Relaxed structures from a DFT study of interstitial O at the Σ5 (210)[001] symmetric tilt grain boundary in fluorite NiSi2

They can include metastable forms and reference structures, such as a clean host or a free molecule. Learned potentials proposed many of the starting structures, and made any amorphous part.

A periodic cell (Ni84OSi168), relaxed in r2SCAN with the first 42 atoms held:
253
Lattice="10.7722 0 0 5.3861 12.0437 0 0 0 25.7388" pbc="T T T"
Si 12.147 4.046 0.102
Si 4.014 4.057 0.12
Ni 2.696 5.966 0.09
Si 9.455 10.068 0.102
Si 12.093 10.079 0.12
Ni 10.775 11.988 0.09
Si 9.263 4.115 0.163
Si 6.57 10.136 0.163
Si 6.797 3.93 0.279
Si 14.876 9.952 0.279
Ni 10.621 0.058 0.409
Ni 7.928 6.08 0.409
Si 1.195 1.73 1.262
Si 4.316 1.717 1.298
Si 9.155 1.817 1.287
Si 12.395 7.739 1.298
Si 6.462 7.84 1.287
Si 9.274 7.751 1.262
Ni 6.696 1.787 1.36
Ni 4.003 7.809 1.36
Ni 10.716 3.628 1.915
Ni 8.023 9.65 1.915
Ni 5.268 3.761 1.99
Ni 13.347 9.783 1.99
Si 3.988 5.501 23.761
Si 6.817 5.533 23.784
Si 9.336 5.643 23.813
Si 12.13 5.596 23.805
Si 12.068 11.523 23.761
Si 9.437 11.618 23.805
Si 14.896 11.555 23.784
Si 6.643 11.665 23.813
Ni 5.478 3.757 24.126
Ni 10.667 3.772 24.136
Ni 7.974 9.794 24.136
Ni 13.557 9.779 24.126
Si 9.615 1.795 24.716
Si 6.922 7.817 24.716
Si 6.573 1.77 24.83
Si 3.88 7.792 24.83
Si 2.765 2.062 25.245
Si 10.844 8.084 25.245
Si 12.139 5.445 2.307
Si 3.985 5.641 2.289
Si 9.444 11.466 2.3
Si 12.06 11.662 2.29
Si 6.718 5.473 2.421
Si 9.37 5.473 2.354
Si 6.677 11.494 2.356
Si 14.798 11.495 2.423
Ni 2.698 1.208 3.016
Ni 10.775 7.232 3.012
Ni 8.15 1.221 3.21
Ni 5.457 7.238 3.221
Si 6.713 2.995 3.593
Si 12.114 3.01 3.647
Si 9.413 9.03 3.647
Si 14.793 9.014 3.594
Si 4.006 3.031 3.686
Si 9.452 3.015 3.734
Si 6.755 9.038 3.734
Si 12.083 9.051 3.686
Ni 2.662 4.869 4.145
Ni 10.726 10.89 4.144
Ni 8.101 4.839 4.192
Ni 5.407 10.86 4.196
Si 1.381 0.583 4.835
Si 4.015 0.609 4.835
Si 9.456 6.608 4.83
Si 12.104 6.628 4.819
Si 6.717 0.59 4.852
Si 9.464 0.583 4.886
Si 4.04 6.605 4.881
Si 6.767 6.596 4.902
Ni 5.368 2.39 5.478
Ni 10.835 2.376 5.503
Ni 8.129 8.398 5.505
Ni 13.454 8.406 5.478
Si 4.024 4.222 5.991
Si 6.743 4.19 5.989
Si 9.451 4.197 5.999
Si 12.147 4.221 5.992
Si 6.745 10.22 6.011
Si 9.442 10.242 5.994
Si 12.101 10.242 5.975
Si 14.816 10.209 5.992
Ni 10.794 5.984 6.622
Ni 8.088 12.008 6.649
Ni 13.46 12 6.629
Ni 5.397 5.969 6.682
Si 9.44 1.729 7.249
Si 1.364 1.752 7.279
Si 4.037 1.777 7.271
Si 6.727 1.759 7.257
Si 4.042 7.779 7.28
Si 6.757 7.759 7.264
Si 9.461 7.767 7.259
Si 12.139 7.774 7.26
Ni 8.107 3.57 7.748
Ni 2.692 3.6 7.774
Ni 5.392 9.598 7.772
Ni 10.78 9.61 7.762
Si 9.466 5.357 8.415
Si 12.119 5.381 8.434
Si 6.734 11.383 8.435
Si 9.42 11.384 8.439
Si 12.13 11.393 8.418
Si 14.794 11.366 8.445
Si 4.079 5.334 8.49
Si 6.752 5.329 8.474
Ni 5.371 1.127 9.054
Ni 10.76 1.102 9.061
Ni 8.141 7.112 9.051
Ni 13.484 7.125 9.065
Si 9.455 2.95 9.54
Si 6.772 8.923 9.52
Si 6.781 2.942 9.617
Si 4.01 2.966 9.644
Si 12.082 2.988 9.558
Si 9.435 8.981 9.573
Si 12.164 8.973 9.553
Si 4.072 8.97 9.69
Ni 10.778 4.805 10.248
Ni 8.057 10.75 10.242
Ni 13.433 10.771 10.186
Ni 5.427 4.686 10.26
Si 6.736 0.547 10.826
Si 4.014 0.552 10.845
Si 1.248 0.465 10.911
Si 4.036 6.413 10.889
Si 9.423 6.58 10.947
Si 12.214 6.572 10.932
Si 9.499 0.274 11.046
Si 6.896 6.332 10.957
Ni 5.544 8.175 11.228
Ni 8.203 2.243 11.268
Ni 2.55 2.266 11.262
Ni 10.81 8.402 11.307
Si 9.257 4.228 11.847
Si 6.432 10.204 11.846
Si 11.997 10.342 11.887
Si 12.241 4.246 11.966
Si 9.444 10.287 11.991
Si 5.302 3.964 12.385
Ni 5.329 0.066 12.821
Ni 13.459 6.033 12.925
Si 9.596 1.877 13.033
Si 4.039 1.968 12.982
Si 6.685 1.986 12.968
Si 4.309 7.648 13.018
Si 6.925 7.947 13.024
Si 1.225 2.067 13.147
Si 12.258 8.063 13.1
Ni 8.26 5.976 13.194
Si 9.389 8.104 13.155
O 13.902 8.894 13.18
Ni 5.35 11.803 13.265
Si 6.899 4.313 14.114
Si 14.837 10.119 14.146
Si 9.711 4.211 14.153
Ni 12.159 4.234 14.235
Si 3.743 4.267 14.185
Si 7.01 10.194 14.154
Ni 9.424 10.275 14.252
Si 11.738 10.406 14.267
Ni 2.764 2.214 14.85
Ni 8.146 2.412 14.773
Ni 5.534 8.354 14.832
Ni 10.895 8.298 14.871
Si 12.207 6.402 15.134
Si 4.088 0.375 15.184
Si 9.466 0.535 15.215
Si 6.723 0.625 15.212
Si 4.054 6.553 15.239
Si 1.296 0.495 15.264
Si 6.842 6.53 15.266
Si 9.452 6.566 15.287
Ni 13.438 10.829 15.839
Ni 5.381 4.774 15.887
Ni 10.71 4.808 16.088
Ni 7.997 10.822 16.107
Si 1.359 3.022 16.471
Si 6.75 3.007 16.524
Si 4.063 9.024 16.497
Si 9.44 9.045 16.49
Si 4.046 2.964 16.554
Si 9.408 3.001 16.6
Si 6.742 9.008 16.638
Si 12.147 9.007 16.593
Ni 5.425 1.155 17.027
Ni 13.511 7.176 17.019
Ni 10.742 1.179 17.07
Ni 8.093 7.173 17.098
Si 4.061 5.402 17.712
Si 6.705 5.417 17.713
Si 12.13 5.438 17.75
Si 12.132 11.422 17.7
Si 14.768 11.444 17.681
Si 9.416 5.425 17.792
Si 6.69 11.468 17.779
Si 9.431 11.46 17.753
Ni 2.703 3.635 18.357
Ni 8.029 3.629 18.375
Ni 5.319 9.658 18.364
Ni 10.776 9.653 18.373
Si 1.334 1.832 18.864
Si 4.055 1.803 18.861
Si 6.709 1.794 18.877
Si 9.403 1.811 18.881
Si 4.015 7.813 18.878
Si 6.711 7.833 18.883
Si 9.428 7.844 18.887
Si 12.137 7.82 18.867
Ni 8.061 0.015 19.497
Ni 2.695 0.057 19.544
Ni 5.371 6.043 19.514
Ni 10.79 6.071 19.558
Si 6.708 4.259 20.141
Si 9.419 4.282 20.122
Si 6.714 10.31 20.115
Si 14.785 10.28 20.14
Si 4.021 4.247 20.165
Si 12.125 4.26 20.153
Si 9.422 10.29 20.153
Si 12.099 10.269 20.168
Ni 5.374 2.417 20.645
Ni 10.748 2.446 20.631
Ni 13.453 8.437 20.649
Ni 8.048 8.474 20.63
Si 6.728 0.637 21.304
Si 1.35 0.698 21.339
Si 9.401 0.654 21.292
Si 4.035 6.66 21.311
Si 6.708 6.68 21.302
Si 9.428 6.722 21.337
Si 4.006 0.675 21.372
Si 12.091 6.693 21.38
Ni 8.075 4.925 21.901
Ni 5.381 10.947 21.902
Ni 2.681 4.897 21.954
Ni 10.756 10.924 21.953
Si 6.744 3.057 22.428
Si 9.397 3.096 22.411
Si 6.702 9.119 22.413
Si 14.824 9.079 22.428
Si 4.044 3.047 22.513
Si 12.08 3.083 22.511
Si 9.384 9.109 22.509
Si 12.12 9.071 22.513
Ni 2.656 1.308 23.138
Ni 8.07 1.267 23.105
Ni 5.376 7.289 23.112
Ni 10.731 7.332 23.137

A periodic cell (Ni84OSi168), relaxed in r2SCAN with the first 42 atoms held:
253
Lattice="10.7722 0 0 5.3861 12.0437 0 0 0 25.7388" pbc="T T T"
Si 12.147 4.046 0.102
Si 4.014 4.057 0.12
Ni 2.696 5.966 0.09
Si 9.455 10.068 0.102
Si 12.093 10.079 0.12
Ni 10.775 11.988 0.09
Si 9.263 4.115 0.163
Si 6.57 10.136 0.163
Si 6.797 3.93 0.279
Si 14.876 9.952 0.279
Ni 10.621 0.058 0.409
Ni 7.928 6.08 0.409
Si 1.195 1.73 1.262
Si 4.316 1.717 1.298
Si 9.155 1.817 1.287
Si 12.395 7.739 1.298
Si 6.462 7.84 1.287
Si 9.274 7.751 1.262
Ni 6.696 1.787 1.36
Ni 4.003 7.809 1.36
Ni 10.716 3.628 1.915
Ni 8.023 9.65 1.915
Ni 5.268 3.761 1.99
Ni 13.347 9.783 1.99
Si 3.988 5.501 23.761
Si 6.817 5.533 23.784
Si 9.336 5.643 23.813
Si 12.13 5.596 23.805
Si 12.068 11.523 23.761
Si 9.437 11.618 23.805
Si 14.896 11.555 23.784
Si 6.643 11.665 23.813
Ni 5.478 3.757 24.126
Ni 10.667 3.772 24.136
Ni 7.974 9.794 24.136
Ni 13.557 9.779 24.126
Si 9.615 1.795 24.716
Si 6.922 7.817 24.716
Si 6.573 1.77 24.83
Si 3.88 7.792 24.83
Si 2.765 2.062 25.245
Si 10.844 8.084 25.245
Si 12.136 5.445 2.297
Si 3.98 5.639 2.286
Si 9.443 11.464 2.306
Si 12.058 11.659 2.287
Si 6.716 5.474 2.419
Si 9.369 5.471 2.356
Si 6.676 11.494 2.351
Si 14.796 11.497 2.414
Ni 2.698 1.208 3.011
Ni 10.777 7.23 3.009
Ni 8.144 1.213 3.212
Ni 5.452 7.239 3.216
Si 6.712 2.989 3.591
Si 12.105 3.003 3.642
Si 9.416 9.029 3.641
Si 14.79 9.014 3.593
Si 4.005 3.027 3.685
Si 9.441 3.013 3.726
Si 6.75 9.04 3.726
Si 12.083 9.051 3.686
Ni 2.645 4.865 4.135
Ni 10.73 10.884 4.146
Ni 8.095 4.838 4.192
Ni 5.402 10.865 4.183
Si 1.377 0.583 4.827
Si 4.019 0.604 4.828
Si 9.453 6.608 4.825
Si 12.094 6.629 4.826
Si 6.722 0.575 4.867
Si 9.447 0.571 4.893
Si 4.021 6.6 4.86
Si 6.761 6.596 4.894
Ni 5.378 2.376 5.474
Ni 10.814 2.368 5.487
Ni 8.131 8.401 5.482
Ni 13.447 8.404 5.48
Si 4.019 4.206 5.964
Si 6.736 4.178 5.984
Si 9.441 4.194 5.998
Si 12.124 4.217 5.976
Si 6.751 10.222 5.989
Si 9.444 10.236 5.998
Si 12.092 10.231 5.99
Si 14.812 10.212 5.975
Ni 10.775 5.99 6.631
Ni 8.094 12.007 6.634
Ni 5.368 5.955 6.652
Ni 13.45 11.983 6.667
Si 1.357 1.738 7.249
Si 9.434 1.73 7.245
Si 6.732 7.753 7.225
Si 4.055 1.759 7.271
Si 6.724 1.751 7.276
Si 4.032 7.768 7.26
Si 9.433 7.776 7.254
Si 12.117 7.79 7.279
Ni 2.689 3.573 7.715
Ni 5.407 9.593 7.727
Ni 8.106 3.564 7.755
Ni 10.767 9.611 7.78
Si 4.016 5.332 8.447
Si 6.707 5.288 8.433
Si 9.458 5.349 8.423
Si 12.142 5.36 8.398
Si 6.759 11.375 8.426
Si 9.421 11.395 8.441
Si 14.792 11.347 8.451
Si 12.122 11.377 8.489
Ni 10.776 1.081 9.024
Ni 8.046 7.103 9.016
Ni 5.381 1.125 9.074
Ni 13.455 7.143 9.065
Si 1.364 2.928 9.527
Si 9.466 2.923 9.547
Si 6.745 8.971 9.536
Si 14.764 9.014 9.547
Si 3.987 2.949 9.604
Si 6.752 2.947 9.631
Si 9.392 8.968 9.568
Si 12.095 9.003 9.655
Ni 5.339 4.691 10.197
Ni 10.863 4.701 10.194
Ni 8.093 10.772 10.253
Ni 13.463 10.777 10.261
Si 6.551 6.535 10.688
Si 9.413 6.464 10.768
Si 9.484 0.42 10.921
Si 1.243 0.475 10.917
Si 4.099 0.501 10.906
Si 6.709 0.463 10.934
Si 4.004 6.469 10.919
Si 12.143 6.535 10.881
Ni 5.342 8.436 11.191
Ni 2.595 2.23 11.262
Ni 8.174 2.293 11.267
Ni 10.661 8.266 11.272
Si 9.214 4.317 11.82
Si 6.508 10.262 11.846
Si 12.283 4.233 11.957
Si 9.601 10.258 11.975
O 6.877 6.442 12.348
Si 5.326 3.937 12.351
Si 13.419 9.983 12.373
Ni 13.475 6.064 12.942
Ni 5.404 0.051 12.978
Si 9.563 1.91 13.04
Si 4.078 1.96 12.987
Si 6.719 1.969 12.989
Si 4.015 7.996 12.977
Si 6.874 8.031 12.995
Si 12.15 7.979 12.989
Si 1.306 2.081 13.163
Si 9.309 8.107 13.181
Ni 5.535 12.03 13.331
Ni 8.329 5.79 13.607
Si 14.972 10.308 14.149
Si 9.792 4.124 14.153
Si 6.842 4.203 14.217
Ni 12.184 4.221 14.228
Si 3.791 4.299 14.165
Si 6.995 10.266 14.171
Ni 9.466 10.256 14.24
Si 11.849 10.312 14.168
Ni 8.139 2.349 14.817
Ni 5.473 8.395 14.785
Ni 2.836 2.255 14.868
Ni 10.904 8.28 14.862
Si 4.108 0.37 15.165
Si 6.723 0.546 15.191
Si 9.483 0.531 15.247
Si 12.189 6.394 15.154
Si 4.032 6.59 15.183
Si 1.38 0.55 15.314
Si 6.821 6.569 15.337
Si 9.489 6.566 15.386
Ni 5.361 4.802 15.922
Ni 13.467 10.809 15.896
Ni 10.754 4.778 16.119
Ni 8.018 10.82 16.109
Si 1.396 3.005 16.491
Si 6.744 3.005 16.533
Si 4.063 9.018 16.516
Si 9.458 9.045 16.47
Si 4.072 2.982 16.588
Si 9.419 2.996 16.608
Si 6.731 9.012 16.617
Si 12.158 9.002 16.572
Ni 5.433 1.146 17.02
Ni 13.511 7.166 17.022
Ni 10.766 1.169 17.078
Ni 8.092 7.214 17.148
Si 4.049 5.4 17.728
Si 6.712 5.436 17.715
Si 12.145 11.425 17.705
Si 14.787 11.445 17.708
Si 9.418 5.432 17.785
Si 12.152 5.427 17.772
Si 6.707 11.454 17.787
Si 9.441 11.457 17.758
Ni 2.713 3.615 18.387
Ni 8.031 3.639 18.371
Ni 5.335 9.653 18.375
Ni 10.792 9.656 18.363
Si 1.342 1.822 18.881
Si 4.069 1.788 18.869
Si 6.716 1.794 18.876
Si 9.411 1.815 18.88
Si 4.02 7.814 18.874
Si 6.717 7.847 18.911
Si 12.142 7.82 18.859
Si 9.439 7.861 18.907
Ni 8.069 0.026 19.51
Ni 5.375 6.047 19.515
Ni 2.702 0.048 19.553
Ni 10.792 6.072 19.556
Si 6.712 4.26 20.143
Si 9.419 4.285 20.124
Si 6.725 10.301 20.126
Si 14.787 10.283 20.139
Si 4.032 4.247 20.173
Si 12.124 4.259 20.161
Si 9.432 10.283 20.154
Si 12.109 10.274 20.165
Ni 5.384 2.414 20.649
Ni 10.746 2.446 20.635
Ni 13.457 8.439 20.645
Ni 8.061 8.476 20.656
Si 6.735 0.638 21.312
Si 1.351 0.696 21.34
Si 9.404 0.658 21.302
Si 4.036 6.662 21.312
Si 6.714 6.682 21.305
Si 9.434 6.719 21.34
Si 4.012 0.673 21.375
Si 12.095 6.695 21.379
Ni 8.077 4.925 21.904
Ni 5.38 10.945 21.902
Ni 2.683 4.899 21.955
Ni 10.762 10.923 21.951
Si 6.748 3.056 22.431
Si 9.397 3.095 22.414
Si 6.702 9.12 22.42
Si 14.825 9.078 22.428
Si 4.046 3.046 22.513
Si 12.08 3.085 22.512
Si 9.391 9.109 22.52
Si 12.123 9.07 22.512
Ni 2.655 1.31 23.137
Ni 8.072 1.267 23.113
Ni 5.376 7.289 23.112
Ni 10.736 7.331 23.139

A periodic cell (Ni84OSi168), relaxed in r2SCAN with the first 42 atoms held:
253
Lattice="10.7722 0 0 5.3861 12.0437 0 0 0 25.7388" pbc="T T T"
Si 12.147 4.046 0.102
Si 4.014 4.057 0.12
Ni 2.696 5.966 0.09
Si 9.455 10.068 0.102
Si 12.093 10.079 0.12
Ni 10.775 11.988 0.09
Si 9.263 4.115 0.163
Si 6.57 10.136 0.163
Si 6.797 3.93 0.279
Si 14.876 9.952 0.279
Ni 10.621 0.058 0.409
Ni 7.928 6.08 0.409
Si 1.195 1.73 1.262
Si 4.316 1.717 1.298
Si 9.155 1.817 1.287
Si 12.395 7.739 1.298
Si 6.462 7.84 1.287
Si 9.274 7.751 1.262
Ni 6.696 1.787 1.36
Ni 4.003 7.809 1.36
Ni 10.716 3.628 1.915
Ni 8.023 9.65 1.915
Ni 5.268 3.761 1.99
Ni 13.347 9.783 1.99
Si 3.988 5.501 23.761
Si 6.817 5.533 23.784
Si 9.336 5.643 23.813
Si 12.13 5.596 23.805
Si 12.068 11.523 23.761
Si 9.437 11.618 23.805
Si 14.896 11.555 23.784
Si 6.643 11.665 23.813
Ni 5.478 3.757 24.126
Ni 10.667 3.772 24.136
Ni 7.974 9.794 24.136
Ni 13.557 9.779 24.126
Si 9.615 1.795 24.716
Si 6.922 7.817 24.716
Si 6.573 1.77 24.83
Si 3.88 7.792 24.83
Si 2.765 2.062 25.245
Si 10.844 8.084 25.245
Si 12.141 5.439 2.302
Si 3.984 5.639 2.285
Si 9.448 11.461 2.296
Si 12.061 11.659 2.279
Si 6.719 5.471 2.415
Si 9.372 5.468 2.354
Si 6.678 11.492 2.351
Si 14.798 11.491 2.417
Ni 2.705 1.204 2.997
Ni 10.782 7.223 3.009
Ni 8.146 1.21 3.213
Ni 5.458 7.233 3.215
Si 1.347 3.005 3.622
Si 6.715 2.987 3.59
Si 9.421 9.02 3.637
Si 14.794 9.007 3.588
Si 4.011 3.019 3.686
Si 9.443 3.015 3.712
Si 6.759 9.029 3.726
Si 12.091 9.039 3.684
Ni 2.66 4.855 4.138
Ni 10.736 10.876 4.126
Ni 8.097 4.834 4.186
Ni 5.407 10.853 4.188
Si 1.385 0.58 4.806
Si 4.033 0.598 4.805
Si 9.466 6.593 4.824
Si 12.105 6.614 4.823
Si 6.722 0.565 4.86
Si 9.459 0.564 4.885
Si 4.037 6.588 4.864
Si 6.768 6.587 4.892
Ni 10.833 2.378 5.447
Ni 5.379 2.368 5.476
Ni 8.146 8.385 5.486
Ni 13.462 8.385 5.47
Si 4.03 4.202 5.978
Si 6.737 4.176 5.977
Si 9.451 4.185 5.986
Si 12.151 4.203 5.985
Si 6.761 10.202 5.982
Si 9.465 10.225 5.981
Si 12.108 10.216 5.961
Si 14.822 10.189 5.985
Ni 10.797 5.965 6.628
Ni 8.112 12.002 6.595
Ni 13.452 11.961 6.649
Ni 5.383 5.95 6.66
Si 9.419 1.731 7.175
Si 1.39 1.756 7.191
Si 6.757 7.729 7.228
Si 9.464 7.75 7.248
Si 4.064 1.748 7.279
Si 6.732 1.729 7.268
Si 4.039 7.75 7.264
Si 12.151 7.758 7.272
Ni 8.099 3.552 7.726
Ni 5.423 9.562 7.746
Ni 10.808 9.586 7.743
Ni 2.714 3.577 7.759
Si 6.767 11.363 8.346
Si 6.727 5.286 8.443
Si 9.463 5.32 8.415
Si 12.129 5.349 8.428
Si 14.808 11.321 8.438
Si 9.46 11.371 8.384
Si 4.081 5.317 8.492
Si 12.15 11.347 8.482
Ni 10.764 1.104 8.89
Ni 8.103 7.066 9.007
Ni 5.397 1.099 9.072
Ni 13.481 7.099 9.07
Si 1.34 2.942 9.524
Si 9.455 2.9 9.5
Si 6.807 8.887 9.508
Si 9.44 8.941 9.527
Si 4.031 2.944 9.647
Si 6.788 2.902 9.625
Si 4.068 8.922 9.603
Si 12.12 8.958 9.622
Ni 10.796 4.709 10.231
Ni 8.124 10.728 10.153
Ni 13.497 10.702 10.239
Ni 5.433 4.681 10.263
Si 1.341 0.507 10.591
Si 9.63 0.282 10.903
Si 6.722 0.384 10.929
Si 4.098 0.479 10.889
Si 4.04 6.432 10.931
Si 6.813 6.395 10.88
Si 9.358 6.47 10.888
Si 12.174 6.505 10.889
Ni 8.217 2.183 11.237
Ni 2.574 2.209 11.265
Ni 5.495 8.28 11.254
Ni 10.688 8.255 11.254
Si 6.249 10.393 11.523
Si 9.273 4.163 11.839
Si 9.667 10.26 11.927
Si 12.272 4.211 11.966
Si 5.334 3.9 12.368
Si 13.408 9.956 12.36
Ni 13.475 6.048 12.94
Ni 5.425 0.04 13.005
Si 4.041 1.915 12.999
Si 6.751 1.943 12.966
Si 6.855 7.79 13.013
Si 4.006 8.004 12.97
Si 12.155 7.961 12.987
O 6.759 10.936 13.028
Si 9.511 1.913 13.069
Si 1.288 2.106 13.21
Ni 8.275 5.944 13.246
Si 9.387 8.111 13.159
Ni 10.741 0.152 13.701
Si 6.877 4.293 14.137
Si 9.707 4.173 14.169
Ni 12.155 4.222 14.235
Si 3.781 4.292 14.162
Si 7.346 9.856 14.163
Ni 9.562 10.211 14.244
Si 11.918 10.294 14.189
Si 14.866 10.32 14.232
Ni 8.092 2.422 14.834
Ni 5.434 8.418 14.781
Ni 2.84 2.27 14.894
Ni 10.932 8.249 14.873
Si 4.103 0.367 15.152
Si 6.696 0.58 15.191
Si 12.189 6.372 15.163
Si 4.01 6.602 15.17
Si 6.785 6.563 15.232
Si 9.449 6.559 15.299
Si 9.4 0.6 15.407
Si 1.373 0.61 15.475
Ni 5.373 4.835 15.887
Ni 13.399 10.838 15.961
Ni 10.702 4.787 16.105
Ni 8.026 10.817 16.08
Si 1.367 3.018 16.495
Si 6.711 3.03 16.544
Si 9.48 9.037 16.491
Si 14.813 9.043 16.525
Si 4.08 3.018 16.585
Si 9.394 3.009 16.64
Si 6.69 9.034 16.61
Si 12.129 9.009 16.605
Ni 5.406 1.157 17.031
Ni 13.501 7.179 17.017
Ni 8.062 7.208 17.063
Ni 10.74 1.216 17.205
Si 4.053 5.424 17.709
Si 6.695 5.444 17.713
Si 14.767 11.464 17.747
Si 9.387 5.443 17.78
Si 12.123 5.445 17.754
Si 12.099 11.436 17.753
Si 6.705 11.465 17.784
Si 9.43 11.454 17.76
Ni 2.705 3.646 18.369
Ni 8.004 3.65 18.39
Ni 10.767 9.649 18.395
Ni 5.324 9.669 18.372
Si 4.046 1.805 18.872
Si 6.699 1.8 18.881
Si 9.38 1.845 18.945
Si 1.348 1.857 18.936
Si 4.01 7.823 18.872
Si 6.708 7.844 18.878
Si 12.133 7.821 18.872
Si 9.406 7.851 18.88
Ni 8.047 0.034 19.537
Ni 5.365 6.058 19.514
Ni 10.769 6.078 19.548
Ni 2.695 0.055 19.554
Si 9.408 4.29 20.13
Si 6.715 10.31 20.125
Si 14.779 10.29 20.146
Si 4.024 4.259 20.168
Si 6.693 4.274 20.154
Si 12.114 4.272 20.16
Si 9.413 10.288 20.168
Si 12.096 10.272 20.178
Ni 13.454 8.442 20.647
Ni 8.042 8.469 20.635
Ni 5.369 2.422 20.651
Ni 10.743 2.47 20.675
Si 6.715 0.645 21.328
Si 1.344 0.704 21.345
Si 9.401 0.667 21.315
Si 4.035 6.668 21.315
Si 6.702 6.683 21.305
Si 9.423 6.724 21.341
Si 4.009 0.673 21.375
Si 12.084 6.698 21.373
Ni 8.069 4.929 21.907
Ni 5.377 10.949 21.904
Ni 2.679 4.906 21.952
Ni 10.753 10.921 21.96
Si 6.743 3.058 22.43
Si 9.386 3.106 22.43
Si 6.698 9.12 22.416
Si 14.823 9.078 22.43
Si 4.038 3.054 22.516
Si 12.083 3.093 22.527
Si 9.382 9.105 22.512
Si 12.12 9.07 22.516
Ni 2.656 1.31 23.137
Ni 8.067 1.27 23.118
Ni 5.375 7.29 23.116
Ni 10.733 7.331 23.138
